Relaxed structures from a DFT study of Cl on S's site in free-standing monolayer MoS2 (2H) under 4% biaxial tension

They can include metastable forms and reference structures, such as a clean host or a free molecule. Learned potentials proposed many of the starting structures, and made any amorphous part.

A slab (ClMo36S71, charge +2, net moment 1 μB), relaxed in r2SCAN+rVV10:
108
Lattice="19.7951 0 0 -9.8976 17.1431 0 0 0 19" pbc="T T F"
S 3.293 1.927 7.937
S 6.597 1.91 7.924
S 9.897 1.908 7.92
S 13.198 1.91 7.924
S 16.502 1.927 7.937
S -1.666 4.745 7.937
S 1.666 4.744 7.937
S 4.954 4.764 7.93
S 8.249 4.764 7.922
S 11.545 4.764 7.922
S 14.84 4.765 7.93
S -3.304 7.614 7.924
S 0 7.602 7.925
S 3.303 7.614 7.924
S 6.601 7.618 7.922
S 9.897 7.618 7.922
S 13.193 7.618 7.922
S -4.952 10.474 7.92
S -1.651 10.47 7.92
S 1.651 10.47 7.92
S 4.952 10.474 7.92
S 8.25 10.473 7.922
S 11.545 10.473 7.922
S -6.604 13.331 7.924
S -3.305 13.334 7.92
S 0 13.333 7.919
S 3.304 13.334 7.92
S 6.604 13.332 7.924
S 9.897 13.326 7.931
S -8.271 16.184 7.938
S -4.963 16.198 7.926
S -1.654 16.194 7.92
S 1.653 16.194 7.92
S 4.962 16.198 7.925
S 8.271 16.184 7.937
S 0 1.904 8.014
Mo 3.286 0.007 9.446
Mo 6.595 0.004 9.438
Mo 9.897 0.002 9.435
Mo 13.2 0.004 9.438
Mo 16.509 0.007 9.445
Mo 8.25 2.86 9.439
Mo 11.545 2.86 9.439
Mo 0 5.698 9.445
Mo 6.604 5.717 9.443
Mo 9.897 5.715 9.439
Mo 13.19 5.717 9.443
Mo -1.652 8.565 9.438
Mo 1.652 8.565 9.438
Mo 4.953 8.571 9.438
Mo 8.249 8.57 9.439
Mo 11.545 8.57 9.439
Mo 14.842 8.571 9.439
Mo -3.302 11.426 9.435
Mo 0 11.425 9.434
Mo 3.301 11.427 9.435
Mo 6.6 11.425 9.438
Mo 9.897 11.421 9.443
Mo 13.194 11.425 9.439
Mo -4.955 14.286 9.438
Mo -1.652 14.287 9.434
Mo 1.652 14.287 9.434
Mo 4.954 14.286 9.438
Mo 1.68 2.874 9.477
Mo 4.958 2.862 9.452
Mo 14.837 2.862 9.452
Mo 18.114 2.874 9.477
Mo 3.308 5.719 9.452
Mo 16.486 5.719 9.452
Mo 8.248 14.275 9.452
Mo 11.547 14.274 9.452
Mo 9.897 17.107 9.477
S 0 13.333 10.948
S 3.323 1.908 10.972
S 6.609 1.904 10.96
S 9.897 1.905 10.954
S 13.186 1.904 10.959
S 16.472 1.908 10.972
S -1.665 4.78 10.971
S 1.664 4.78 10.971
S 4.963 4.77 10.967
S 8.252 4.763 10.958
S 11.542 4.763 10.957
S 14.832 4.77 10.967
S -3.305 7.627 10.959
S 0 7.612 10.955
S 3.305 7.627 10.959
S 6.602 7.622 10.957
S 9.897 7.618 10.956
S 13.193 7.622 10.958
S -4.95 10.475 10.954
S -1.65 10.474 10.951
S 1.65 10.474 10.95
S 4.949 10.475 10.954
S 8.247 10.471 10.957
S 11.548 10.471 10.958
S -6.594 13.323 10.96
S -3.301 13.333 10.951
S 3.3 13.333 10.951
S 6.593 13.324 10.959
S 9.897 13.316 10.967
S -8.239 16.168 10.972
S -4.954 16.193 10.955
S -1.651 16.191 10.951
S 1.651 16.191 10.951
S 4.954 16.193 10.955
S 8.239 16.168 10.972
Cl -0.001 1.904 11.081

A slab (ClMo36S71, charge +1), relaxed in r2SCAN+rVV10:
108
Lattice="19.7951 0 0 -9.8976 17.1431 0 0 0 19" pbc="T T F"
S 3.295 1.927 7.939
S 6.599 1.91 7.925
S 9.898 1.907 7.921
S 13.197 1.91 7.924
S 16.501 1.927 7.938
S -1.666 4.746 7.939
S 1.667 4.746 7.939
S 4.956 4.765 7.932
S 8.25 4.765 7.923
S 11.545 4.765 7.923
S 14.84 4.766 7.931
S -3.303 7.616 7.925
S 0 7.605 7.926
S 3.304 7.616 7.925
S 6.602 7.619 7.923
S 9.898 7.619 7.922
S 13.193 7.619 7.923
S -4.951 10.475 7.921
S -1.65 10.472 7.92
S 1.651 10.471 7.92
S 4.952 10.474 7.92
S 8.25 10.473 7.923
S 11.546 10.473 7.923
S -6.603 13.331 7.925
S -3.303 13.334 7.92
S 0 13.333 7.918
S 3.304 13.334 7.919
S 6.604 13.331 7.925
S 9.898 13.325 7.932
S -8.269 16.183 7.939
S -4.96 16.197 7.927
S -1.653 16.193 7.92
S 1.653 16.193 7.919
S 4.961 16.197 7.926
S 8.27 16.183 7.939
S 0 1.904 8.013
Mo 3.287 0.007 9.449
Mo 6.597 0.003 9.441
Mo 9.898 0.001 9.438
Mo 13.199 0.003 9.44
Mo 16.509 0.007 9.448
Mo 8.251 2.86 9.442
Mo 11.545 2.86 9.441
Mo 0.001 5.7 9.448
Mo 6.605 5.718 9.446
Mo 9.898 5.716 9.442
Mo 13.191 5.718 9.445
Mo -1.651 8.567 9.441
Mo 1.652 8.567 9.441
Mo 4.953 8.572 9.441
Mo 8.25 8.57 9.442
Mo 11.546 8.57 9.442
Mo 14.843 8.572 9.441
Mo -3.3 11.427 9.438
Mo 0 11.426 9.436
Mo 3.301 11.427 9.437
Mo 6.6 11.425 9.441
Mo 9.898 11.421 9.446
Mo 13.196 11.425 9.442
Mo -4.953 14.286 9.441
Mo -1.651 14.287 9.437
Mo 1.652 14.287 9.436
Mo 4.954 14.286 9.44
Mo 1.682 2.875 9.479
Mo 4.959 2.862 9.455
Mo 14.837 2.862 9.454
Mo 18.114 2.875 9.478
Mo 3.309 5.72 9.455
Mo 16.487 5.72 9.454
Mo 8.248 14.274 9.454
Mo 11.548 14.274 9.455
Mo 9.898 17.106 9.479
S 3.324 1.908 10.975
S 6.611 1.904 10.964
S 9.898 1.904 10.959
S 13.185 1.904 10.963
S 16.471 1.908 10.974
S -1.665 4.781 10.974
S 1.665 4.781 10.974
S 4.964 4.771 10.971
S 8.253 4.763 10.963
S 11.543 4.763 10.962
S 14.832 4.77 10.97
S -3.305 7.629 10.964
S 0 7.614 10.959
S 3.305 7.629 10.963
S 6.603 7.623 10.962
S 9.898 7.619 10.961
S 13.193 7.622 10.962
S -4.948 10.476 10.959
S -1.649 10.475 10.956
S 1.65 10.475 10.956
S 4.949 10.476 10.958
S 8.247 10.471 10.962
S 11.549 10.471 10.963
S -6.592 13.323 10.964
S -3.299 13.333 10.956
S 0.001 13.333 10.953
S 3.3 13.334 10.955
S 6.593 13.323 10.963
S 9.898 13.316 10.971
S -8.238 16.167 10.975
S -4.952 16.192 10.96
S -1.649 16.19 10.956
S 1.651 16.19 10.956
S 4.953 16.193 10.959
S 8.239 16.167 10.974
Cl 0 1.905 11.082

A slab (ClMo36S71, net moment 1 μB), relaxed in r2SCAN+rVV10:
108
Lattice="19.7951 0 0 -9.8976 17.1431 0 0 0 19" pbc="T T F"
S 3.302 1.922 7.943
S 6.602 1.907 7.928
S 9.898 1.904 7.925
S 13.194 1.907 7.929
S 16.493 1.923 7.944
S -1.664 4.757 7.943
S 1.663 4.757 7.943
S 4.958 4.764 7.936
S 8.251 4.764 7.928
S 11.544 4.764 7.929
S 14.837 4.763 7.937
S -3.304 7.618 7.932
S 0 7.614 7.93
S 3.304 7.618 7.931
S 6.602 7.62 7.928
S 9.897 7.618 7.927
S 13.193 7.619 7.928
S -4.951 10.475 7.926
S -1.65 10.475 7.925
S 1.65 10.476 7.925
S 4.951 10.475 7.926
S 8.25 10.473 7.928
S 11.545 10.473 7.928
S -6.6 13.33 7.93
S -3.301 13.333 7.924
S 0 13.333 7.923
S 3.302 13.334 7.924
S 6.6 13.33 7.93
S 9.897 13.324 7.938
S -8.266 16.181 7.943
S -4.957 16.193 7.931
S -1.651 16.192 7.924
S 1.651 16.192 7.925
S 4.957 16.194 7.932
S 8.266 16.181 7.943
S 0 1.904 8.021
Mo 6.599 0.002 9.443
Mo 9.898 0 9.441
Mo 13.196 0.002 9.444
Mo 8.253 2.857 9.444
Mo 11.542 2.857 9.444
Mo 6.605 5.718 9.448
Mo 9.898 5.716 9.445
Mo 13.19 5.718 9.448
Mo -1.649 8.573 9.443
Mo 1.649 8.573 9.443
Mo 4.954 8.574 9.444
Mo 8.25 8.57 9.445
Mo 11.545 8.57 9.445
Mo 14.841 8.573 9.444
Mo -3.3 11.429 9.441
Mo 0 11.43 9.44
Mo 3.3 11.429 9.441
Mo 6.6 11.425 9.444
Mo 9.897 11.42 9.449
Mo 13.195 11.425 9.444
Mo -4.948 14.283 9.443
Mo -1.65 14.286 9.439
Mo 1.65 14.286 9.439
Mo 4.949 14.283 9.444
Mo 3.29 -0.001 9.451
Mo 16.505 0 9.451
Mo 1.691 2.882 9.472
Mo 4.966 2.86 9.455
Mo 14.83 2.86 9.456
Mo 18.104 2.882 9.473
Mo -0.001 5.715 9.45
Mo 3.312 5.72 9.456
Mo 16.483 5.719 9.457
Mo 8.245 14.272 9.458
Mo 11.55 14.272 9.457
Mo 9.898 17.094 9.48
S 3.326 1.907 10.969
S 6.612 1.903 10.964
S 9.897 1.901 10.96
S 13.183 1.903 10.965
S 16.469 1.907 10.97
S -1.664 4.785 10.971
S 1.664 4.785 10.969
S 4.965 4.767 10.969
S 8.254 4.762 10.962
S 11.541 4.762 10.963
S 14.83 4.767 10.97
S -3.305 7.63 10.962
S 0 7.622 10.961
S 3.306 7.63 10.962
S 6.602 7.622 10.963
S 9.897 7.618 10.962
S 13.193 7.622 10.963
S -4.949 10.476 10.959
S -1.649 10.479 10.957
S 1.649 10.479 10.957
S 4.948 10.476 10.959
S 8.247 10.471 10.963
S 11.548 10.471 10.963
S -6.589 13.322 10.964
S -3.298 13.333 10.957
S 0 13.334 10.955
S 3.298 13.333 10.958
S 6.589 13.322 10.965
S 9.897 13.315 10.97
S -8.236 16.165 10.976
S -4.949 16.188 10.959
S -1.649 16.189 10.957
S 1.648 16.189 10.957
S 4.949 16.189 10.959
S 8.237 16.165 10.976
Cl 0 1.899 11.077

A slab (ClMo36S71, charge +1), relaxed in HSE06:
108
Lattice="19.6581 0 0 -9.829 17.0244 0 0 0 19" pbc="T T F"
S 6.553 1.896 7.94
S 9.829 1.894 7.935
S 13.105 1.897 7.936
S 4.921 4.732 7.945
S 8.193 4.732 7.938
S 11.465 4.732 7.937
S 14.737 4.733 7.944
S -3.281 7.565 7.938
S 0 7.554 7.939
S 3.281 7.564 7.938
S 6.557 7.566 7.937
S 9.829 7.566 7.937
S 13.102 7.567 7.937
S -4.917 10.403 7.935
S -1.64 10.4 7.933
S 1.639 10.4 7.932
S 4.917 10.402 7.933
S 8.193 10.4 7.937
S 11.466 10.401 7.938
S -6.556 13.238 7.94
S -3.281 13.242 7.935
S -0.001 13.241 7.932
S 3.28 13.242 7.932
S 6.557 13.238 7.937
S 9.83 13.233 7.945
S -4.926 16.085 7.942
S -1.642 16.081 7.934
S 1.64 16.081 7.932
S 4.926 16.085 7.937
S 0 1.892 8.02
S 3.272 1.913 7.953
S 16.387 1.914 7.95
S -1.655 4.714 7.951
S 1.656 4.713 7.952
S -8.212 16.072 7.953
S 8.214 16.071 7.951
Mo 6.551 0.003 9.448
Mo 9.829 0.001 9.443
Mo 13.107 0.003 9.444
Mo 8.193 2.84 9.448
Mo 11.465 2.84 9.446
Mo 9.829 5.676 9.449
Mo -1.64 8.509 9.446
Mo 1.64 8.509 9.445
Mo 4.918 8.513 9.447
Mo 8.192 8.511 9.448
Mo 11.466 8.511 9.449
Mo 14.74 8.513 9.447
Mo -3.278 11.349 9.444
Mo 0 11.347 9.442
Mo 3.278 11.349 9.442
Mo 6.554 11.346 9.446
Mo 13.105 11.346 9.448
Mo -4.918 14.187 9.448
Mo -1.64 14.188 9.443
Mo 1.64 14.188 9.441
Mo 4.919 14.187 9.444
Mo 3.265 0.007 9.455
Mo 16.394 0.007 9.451
Mo 4.925 2.842 9.46
Mo 14.734 2.841 9.457
Mo 1.669 2.855 9.483
Mo 17.99 2.855 9.482
Mo 0 5.661 9.452
Mo 3.285 5.681 9.459
Mo 6.559 5.678 9.452
Mo 13.1 5.678 9.451
Mo 16.373 5.681 9.458
Mo 9.829 11.343 9.451
Mo 8.19 14.176 9.458
Mo 11.468 14.176 9.46
Mo 9.829 16.99 9.483
S 3.302 1.894 10.973
S 6.565 1.891 10.962
S 9.83 1.891 10.956
S 13.094 1.891 10.959
S 16.356 1.893 10.97
S 4.929 4.738 10.968
S 8.196 4.73 10.961
S 11.463 4.73 10.96
S 14.73 4.737 10.966
S -1.653 4.751 10.97
S 1.653 4.75 10.971
S -3.281 7.576 10.961
S 0 7.563 10.956
S 3.282 7.577 10.96
S 6.556 7.57 10.96
S 9.829 7.566 10.96
S 13.102 7.569 10.96
S -4.914 10.404 10.957
S -1.637 10.403 10.954
S 1.638 10.403 10.953
S 4.914 10.404 10.955
S 8.189 10.399 10.96
S 11.468 10.399 10.961
S -6.547 13.231 10.962
S -3.276 13.241 10.955
S 0.001 13.241 10.951
S 3.277 13.242 10.952
S 6.546 13.231 10.959
S 9.828 13.225 10.967
S -8.18 16.054 10.972
S -4.917 16.08 10.958
S -1.638 16.078 10.954
S 1.639 16.078 10.952
S 4.918 16.08 10.954
S 8.179 16.055 10.97
Cl 0 1.892 11.068

A slab (ClMo36S71, net moment 1 μB), relaxed in HSE06:
108
Lattice="19.6581 0 0 -9.829 17.0244 0 0 0 19" pbc="T T F"
S 3.305 1.898 7.945
S 6.568 1.888 7.935
S 9.829 1.887 7.931
S 13.091 1.888 7.935
S 16.353 1.898 7.945
S 4.928 4.727 7.944
S 8.195 4.729 7.936
S 11.463 4.729 7.936
S 14.73 4.727 7.944
S -3.282 7.568 7.94
S 0 7.576 7.937
S 3.282 7.568 7.94
S 6.557 7.567 7.936
S 9.829 7.567 7.935
S 13.102 7.567 7.936
S -4.917 10.405 7.934
S -1.639 10.407 7.933
S 1.639 10.407 7.933
S 4.917 10.405 7.934
S 8.193 10.403 7.936
S 11.465 10.403 7.936
S -6.554 13.239 7.939
S -3.276 13.24 7.932
S 0 13.241 7.931
S 3.276 13.24 7.932
S 6.554 13.239 7.939
S 9.829 13.238 7.947
S -4.915 16.076 7.94
S -1.637 16.076 7.932
S 1.637 16.076 7.932
S 4.916 16.076 7.94
S 0 1.909 8.034
S -1.648 4.737 7.954
S 1.649 4.737 7.954
S -8.208 16.074 7.955
S 8.208 16.074 7.955
Mo 8.2 2.833 9.444
Mo 11.458 2.833 9.444
Mo 6.562 5.677 9.447
Mo 9.829 5.676 9.445
Mo 13.097 5.677 9.447
Mo -1.637 8.521 9.445
Mo 1.638 8.521 9.445
Mo 4.92 8.517 9.444
Mo 8.193 8.512 9.445
Mo 11.466 8.512 9.445
Mo 14.738 8.517 9.444
Mo 6.554 11.348 9.445
Mo 9.829 11.344 9.449
Mo 13.104 11.348 9.445
Mo -3.277 11.351 9.442
Mo 0 11.354 9.442
Mo 3.277 11.351 9.442
Mo -4.91 14.181 9.445
Mo -1.637 14.185 9.441
Mo 1.638 14.185 9.441
Mo 4.91 14.181 9.445
Mo -3.269 17.022 9.445
Mo 0 17.021 9.442
Mo 3.269 17.022 9.445
Mo 4.947 2.831 9.456
Mo 14.711 2.831 9.456
Mo 1.725 2.856 9.464
Mo 17.934 2.855 9.464
Mo 0 5.701 9.455
Mo 3.295 5.681 9.455
Mo 16.363 5.681 9.455
Mo -8.186 14.177 9.459
Mo 8.186 14.177 9.459
Mo -6.55 17.017 9.455
Mo 6.551 17.017 9.455
Mo 9.829 16.981 9.484
S 3.327 1.882 10.97
S 6.578 1.884 10.96
S 9.829 1.885 10.955
S 13.081 1.884 10.96
S 16.331 1.882 10.97
S 4.935 4.73 10.96
S 8.198 4.728 10.955
S 11.461 4.728 10.955
S 14.724 4.73 10.96
S -1.659 4.755 10.957
S 1.66 4.756 10.957
S -3.284 7.578 10.954
S 0 7.586 10.959
S 3.284 7.578 10.954
S 6.557 7.569 10.955
S 9.829 7.566 10.955
S 13.102 7.569 10.955
S -4.915 10.405 10.953
S -1.638 10.411 10.953
S 1.639 10.411 10.953
S 4.915 10.405 10.953
S 8.19 10.4 10.956
S 11.468 10.4 10.956
S -6.543 13.231 10.959
S -3.272 13.239 10.953
S 0 13.242 10.951
S 3.273 13.239 10.953
S 6.543 13.231 10.959
S 9.829 13.227 10.964
S -8.175 16.056 10.971
S -4.906 16.07 10.955
S -1.634 16.074 10.953
S 1.635 16.074 10.953
S 4.906 16.07 10.955
S 8.176 16.056 10.971
Cl 0 1.893 11.069

A slab (ClMo36S71, charge -1, net moment 2 μB), relaxed in r2SCAN+rVV10:
108
Lattice="19.7951 0 0 -9.8976 17.1431 0 0 0 19" pbc="T T F"
S 3.308 1.918 7.945
S 6.604 1.907 7.933
S 9.898 1.906 7.928
S 13.193 1.907 7.934
S 16.488 1.917 7.946
S -1.664 4.764 7.946
S 1.665 4.763 7.946
S 4.957 4.767 7.941
S 8.251 4.765 7.932
S 11.545 4.765 7.932
S 14.839 4.767 7.941
S -3.303 7.622 7.934
S 0.001 7.618 7.934
S 3.304 7.622 7.934
S 6.603 7.62 7.932
S 9.898 7.619 7.93
S 13.194 7.62 7.932
S -4.949 10.476 7.928
S -1.649 10.477 7.927
S 1.651 10.477 7.927
S 4.95 10.476 7.928
S 8.25 10.473 7.932
S 11.547 10.473 7.932
S -6.597 13.328 7.933
S -3.298 13.333 7.927
S 0.001 13.333 7.924
S 3.299 13.333 7.927
S 6.599 13.328 7.934
S 9.898 13.324 7.941
S -8.254 16.177 7.946
S -4.949 16.191 7.933
S -1.648 16.19 7.926
S 1.649 16.19 7.927
S 4.95 16.191 7.934
S 8.256 16.177 7.946
S 0 1.905 8.027
Mo 9.898 -0.001 9.442
Mo 8.254 2.859 9.445
Mo 11.543 2.859 9.445
Mo 6.606 5.718 9.449
Mo 9.898 5.717 9.446
Mo 13.19 5.718 9.45
Mo -4.952 8.575 9.446
Mo -1.649 8.577 9.445
Mo 1.651 8.577 9.445
Mo 4.954 8.575 9.445
Mo 8.251 8.57 9.446
Mo 11.546 8.571 9.447
Mo -6.596 11.423 9.445
Mo -3.298 11.429 9.442
Mo 0.001 11.431 9.44
Mo 3.3 11.429 9.442
Mo 6.598 11.423 9.445
Mo 9.898 11.421 9.449
Mo -4.943 14.282 9.444
Mo -1.647 14.285 9.44
Mo 1.649 14.285 9.44
Mo 4.945 14.283 9.445
Mo -3.293 17.141 9.444
Mo 3.294 17.14 9.444
Mo 1.704 2.888 9.47
Mo 4.966 2.862 9.458
Mo 14.83 2.862 9.458
Mo 18.091 2.889 9.47
Mo 0.001 5.72 9.453
Mo 3.312 5.726 9.458
Mo 16.484 5.727 9.458
Mo 8.245 14.269 9.458
Mo 11.552 14.269 9.458
Mo -6.593 17.141 9.453
Mo 6.595 17.14 9.453
Mo 9.899 17.081 9.471
S 3.33 1.905 10.969
S 6.615 1.902 10.962
S 9.898 1.903 10.959
S 13.181 1.902 10.963
S 16.465 1.904 10.969
S -1.664 4.789 10.969
S 1.665 4.788 10.969
S 4.964 4.77 10.968
S 8.254 4.763 10.962
S 11.542 4.763 10.962
S 14.832 4.771 10.968
S -3.304 7.635 10.963
S 0.001 7.627 10.96
S 3.305 7.634 10.963
S 6.602 7.623 10.962
S 9.898 7.619 10.962
S 13.194 7.623 10.962
S -4.946 10.478 10.959
S -1.648 10.481 10.957
S 1.649 10.481 10.957
S 4.948 10.477 10.959
S 8.247 10.471 10.962
S 11.55 10.472 10.962
S -6.587 13.321 10.963
S -3.294 13.332 10.957
S 0.001 13.334 10.955
S 3.295 13.332 10.957
S 6.589 13.321 10.963
S 9.898 13.317 10.968
S -8.231 16.164 10.969
S -4.941 16.186 10.96
S -1.646 16.187 10.956
S 1.647 16.187 10.957
S 4.942 16.186 10.96
S 8.234 16.164 10.969
Cl -0.001 1.905 11.076

A slab (ClMo36S71, charge -2, net moment 3 μB), relaxed in r2SCAN+rVV10:
108
Lattice="19.7951 0 0 -9.8976 17.1431 0 0 0 19" pbc="T T F"
S 16.442 1.878 7.838
S -1.653 4.823 7.838
S 3.296 1.919 7.91
S 6.599 1.906 7.881
S 9.892 1.901 7.871
S 13.175 1.894 7.861
S 1.665 4.741 7.918
S 4.951 4.766 7.896
S 8.246 4.764 7.879
S 11.541 4.762 7.867
S 14.838 4.767 7.859
S -3.301 7.643 7.861
S 0.01 7.622 7.886
S 3.302 7.615 7.894
S 6.598 7.62 7.886
S 9.895 7.62 7.876
S 13.194 7.624 7.867
S -4.948 10.482 7.871
S -1.645 10.481 7.874
S 1.654 10.476 7.884
S 4.95 10.475 7.887
S 8.247 10.476 7.886
S 11.544 10.477 7.879
S -6.598 13.332 7.881
S -3.298 13.335 7.875
S 0.003 13.332 7.877
S 3.301 13.33 7.884
S 6.603 13.333 7.893
S 9.895 13.33 7.896
S -8.261 16.186 7.909
S -4.953 16.193 7.884
S -1.65 16.189 7.875
S 1.648 16.184 7.874
S 4.952 16.181 7.886
S 8.273 16.187 7.916
S -0.012 1.912 8.006
Mo 18.024 2.927 9.298
Mo 4.967 2.859 9.409
Mo 8.253 2.856 9.39
Mo 11.542 2.854 9.38
Mo 14.818 2.851 9.367
Mo -3.308 5.741 9.368
Mo 0.002 5.723 9.405
Mo 3.308 5.72 9.418
Mo 6.605 5.717 9.4
Mo 9.9 5.714 9.387
Mo 13.193 5.717 9.376
Mo -4.949 8.577 9.38
Mo -1.651 8.579 9.388
Mo 1.652 8.577 9.401
Mo 4.951 8.574 9.402
Mo 8.25 8.57 9.396
Mo 11.549 8.57 9.387
Mo -6.595 11.425 9.39
Mo -3.297 11.43 9.386
Mo 0.001 11.431 9.392
Mo 3.3 11.428 9.399
Mo 6.598 11.425 9.402
Mo 9.899 11.422 9.4
Mo -4.945 14.284 9.392
Mo -1.647 14.285 9.388
Mo 1.648 14.284 9.392
Mo 4.946 14.281 9.401
Mo 8.248 14.275 9.418
Mo 11.555 14.269 9.409
Mo -6.593 17.14 9.41
Mo -3.295 17.141 9.392
Mo 0 17.14 9.386
Mo 3.292 17.14 9.388
Mo 6.592 17.137 9.405
Mo 1.696 2.867 9.458
Mo 9.912 17.096 9.455
S 3.354 1.9 10.932
S 6.619 1.9 10.909
S 9.901 1.903 10.899
S 13.186 1.905 10.895
S 16.478 1.92 10.883
S -1.672 4.769 10.883
S 1.656 4.785 10.932
S 4.966 4.767 10.923
S 8.258 4.761 10.905
S 11.551 4.761 10.893
S 14.842 4.764 10.877
S -3.305 7.628 10.895
S -0.004 7.63 10.91
S 3.304 7.631 10.92
S 6.605 7.621 10.913
S 9.904 7.616 10.903
S 13.2 7.617 10.894
S -4.945 10.474 10.899
S -1.651 10.48 10.903
S 1.647 10.481 10.912
S 4.948 10.477 10.915
S 8.25 10.47 10.913
S 11.553 10.468 10.905
S -6.584 13.318 10.909
S -3.295 13.331 10.902
S -0.001 13.334 10.905
S 3.294 13.333 10.912
S 6.591 13.324 10.919
S 9.902 13.317 10.923
S -8.217 16.147 10.931
S -4.937 16.184 10.91
S -1.645 16.188 10.902
S 1.646 16.19 10.902
S 4.938 16.189 10.91
S 8.231 16.175 10.931
Cl 0.172 1.808 11.162

A slab (ClMo36S71, charge -2, net moment 1 μB), relaxed in r2SCAN+rVV10:
108
Lattice="19.7951 0 0 -9.8976 17.1431 0 0 0 19" pbc="T T F"
S 3.311 1.917 7.949
S 6.606 1.906 7.939
S 9.9 1.905 7.935
S 13.193 1.907 7.94
S 16.488 1.915 7.949
S -1.665 4.764 7.949
S 1.667 4.764 7.949
S 4.96 4.767 7.946
S 8.252 4.765 7.938
S 11.546 4.764 7.938
S 14.84 4.767 7.946
S -3.302 7.622 7.939
S 0.003 7.619 7.939
S 3.305 7.623 7.94
S 6.604 7.619 7.938
S 9.9 7.619 7.937
S 13.195 7.621 7.938
S -4.946 10.476 7.935
S -1.648 10.478 7.934
S 1.652 10.477 7.934
S 4.952 10.476 7.936
S 8.25 10.473 7.938
S 11.548 10.472 7.938
S -6.596 13.328 7.939
S -3.296 13.332 7.934
S 0.003 13.334 7.932
S 3.299 13.333 7.935
S 6.6 13.328 7.941
S 9.9 13.324 7.946
S -8.253 16.175 7.949
S -4.946 16.191 7.939
S -1.647 16.19 7.934
S 1.65 16.189 7.934
S 4.95 16.19 7.939
S 8.253 16.177 7.949
S 0.004 1.906 8.03
Mo 9.9 -0.002 9.447
Mo 8.255 2.859 9.449
Mo 11.544 2.859 9.449
Mo -4.951 8.575 9.449
Mo -1.648 8.577 9.448
Mo 1.651 8.577 9.448
Mo 4.955 8.575 9.449
Mo -6.595 11.423 9.449
Mo -3.296 11.429 9.446
Mo 0.002 11.431 9.445
Mo 3.3 11.429 9.447
Mo 6.599 11.423 9.449
Mo -4.942 14.282 9.447
Mo -1.646 14.285 9.445
Mo 1.649 14.284 9.446
Mo 4.945 14.284 9.449
Mo -3.292 17.14 9.448
Mo 3.297 17.139 9.448
Mo 1.708 2.89 9.471
Mo 4.968 2.863 9.46
Mo 14.833 2.863 9.46
Mo 18.092 2.888 9.469
Mo 0.001 5.719 9.454
Mo 3.315 5.726 9.46
Mo 6.607 5.718 9.453
Mo 9.899 5.716 9.45
Mo 13.192 5.718 9.453
Mo 16.485 5.727 9.46
Mo 8.252 8.57 9.45
Mo 11.547 8.57 9.45
Mo 9.9 11.42 9.453
Mo 8.247 14.27 9.46
Mo 11.554 14.269 9.459
Mo -6.593 17.139 9.454
Mo 6.593 17.139 9.454
Mo 9.899 17.08 9.468
S 3.331 1.904 10.967
S 6.616 1.9 10.963
S 9.9 1.903 10.96
S 13.184 1.902 10.963
S 16.469 1.903 10.966
S -1.663 4.787 10.966
S 1.666 4.788 10.968
S 4.966 4.77 10.969
S 8.254 4.763 10.963
S 11.544 4.762 10.963
S 14.835 4.771 10.968
S -3.302 7.633 10.963
S 0.002 7.626 10.96
S 3.305 7.634 10.963
S 6.604 7.622 10.963
S 9.9 7.619 10.963
S 13.195 7.623 10.963
S -4.944 10.478 10.96
S -1.647 10.48 10.958
S 1.65 10.48 10.959
S 4.95 10.477 10.961
S 8.248 10.472 10.963
S 11.551 10.471 10.963
S -6.587 13.322 10.963
S -3.294 13.332 10.958
S 0.002 13.334 10.958
S 3.296 13.332 10.959
S 6.591 13.322 10.963
S 9.901 13.318 10.968
S -8.232 16.165 10.966
S -4.94 16.187 10.959
S -1.645 16.188 10.958
S 1.648 16.187 10.959
S 4.945 16.187 10.961
S 8.234 16.166 10.966
Cl 0.004 1.906 11.068
